Relaxed structures: P-3m1 CaCd2As2(0001) on Fm-3m PbSe(111)

2 cells of CaCd2As2(0001) on 2 of PbSe(111), with [11-20] along [1-10]; the film is strained by −1.2% and −1.2% in the plane and +0.9% along its normal. The learned potential PET-MAD placed the film on the substrate, for up to three pairs of terminations. DFT then relaxed up to 6 Å on each side of the interface, with the rest of the substrate held and the rest of the film rigid, and the same atoms of each slab alone.

The interface (16 As, 8 Ca, 16 Cd, 14 Pb and 14 Se atoms), relaxed in r2SCAN+rVV10:
68
Lattice="-2.1726 3.763 0 -6.5178 -3.763 0 0 0 67.2" pbc="T T F"
Pb -4.45 2.447 7.428
Se -2.262 1.203 8.804
Se -4.281 -2.464 8.922
Pb -4.404 -0.027 10.602
Pb -2.183 3.751 10.74
Se -6.569 -1.284 12.428
Se -2.119 -1.221 12.496
Pb -4.345 -2.509 14.238
Pb -2.173 1.254 14.238
Se -4.345 0 16.012
Se 0 0 16.012
Pb -6.518 -1.254 17.786
Pb -2.173 -1.254 17.786
Se -4.345 -2.509 19.56
Se -2.173 1.254 19.56
Pb -4.345 0 21.334
Pb 0 0 21.334
Se -6.518 -1.254 23.108
Se -2.173 -1.254 23.108
Pb -4.345 -2.509 24.882
Pb -2.173 1.254 24.882
Se -4.346 0.003 26.654
Se -0.015 -0.005 26.656
Pb -6.514 -1.25 28.367
Pb -2.108 -1.214 28.489
Se -4.465 -2.572 30.208
Se -2.099 1.303 30.198
Pb -4.294 0.034 31.506
Cd -1.971 1.392 33.006
Cd -4.473 -2.573 33.258
As -2.15 -1.224 33.863
As -6.492 -1.229 34.186
Ca -4.286 0.049 35.754
Ca -0.035 -0.007 35.792
As -4.335 -2.488 37.471
As -2.164 1.274 37.484
Cd -6.505 -1.232 38.416
Cd -2.16 -1.232 38.416
Cd -4.331 -2.487 40.327
Cd -2.158 1.276 40.327
As -6.505 -1.232 41.281
As -2.16 -1.232 41.281
Ca -6.504 -3.741 42.981
Ca -4.331 0.022 42.981
As -4.331 -2.487 44.683
As -2.158 1.277 44.683
Cd -6.505 -1.232 45.636
Cd -2.16 -1.232 45.636
Cd -4.331 -2.487 47.547
Cd -2.158 1.276 47.547
As -6.505 -1.232 48.501
As -2.16 -1.232 48.501
Ca -6.504 -3.741 50.201
Ca -4.331 0.022 50.201
As -4.331 -2.487 51.903
As -2.158 1.277 51.903
Cd -6.505 -1.232 52.856
Cd -2.16 -1.232 52.856
Cd -4.331 -2.487 54.766
Cd -2.158 1.276 54.766
As -6.505 -1.232 55.696
As -2.16 -1.232 55.696
Ca -6.502 -3.738 57.392
Ca -4.33 0.025 57.392
As -4.333 -2.488 59.21
As -2.161 1.275 59.21
Cd -6.506 -1.234 59.811
Cd -2.16 -1.234 59.811

The strained slab of P-3m1 CaCd2As2(0001) alone (16 As, 8 Ca and 16 Cd atoms), relaxed in r2SCAN+rVV10:
40
Lattice="-2.1726 3.763 0 -6.5178 -3.763 0 0 0 40.32" pbc="T T F"
Cd -4.335 -2.484 6.909
Cd -2.162 1.279 6.909
As -6.503 -1.227 7.54
As -2.157 -1.227 7.54
Ca -6.507 -3.739 9.349
Ca -4.334 0.024 9.349
As -4.336 -2.486 11.046
As -2.164 1.276 11.046
Cd -6.505 -1.23 11.983
Cd -2.159 -1.23 11.983
Cd -4.33 -2.484 13.894
Cd -2.158 1.279 13.894
As -6.505 -1.23 14.848
As -2.159 -1.23 14.848
Ca -6.504 -3.739 16.548
Ca -4.331 0.024 16.548
As -4.33 -2.484 18.25
As -2.158 1.279 18.25
Cd -6.505 -1.23 19.203
Cd -2.159 -1.23 19.203
Cd -4.33 -2.484 21.114
Cd -2.158 1.279 21.114
As -6.505 -1.23 22.068
As -2.159 -1.23 22.068
Ca -6.504 -3.739 23.768
Ca -4.331 0.024 23.768
As -4.33 -2.484 25.47
As -2.158 1.279 25.47
Cd -6.505 -1.23 26.423
Cd -2.159 -1.23 26.423
Cd -4.33 -2.484 28.334
Cd -2.158 1.279 28.334
As -6.505 -1.23 29.263
As -2.16 -1.23 29.263
Ca -6.502 -3.736 30.959
Ca -4.33 0.027 30.959
As -4.333 -2.486 32.778
As -2.161 1.277 32.778
Cd -6.505 -1.231 33.378
Cd -2.16 -1.231 33.378
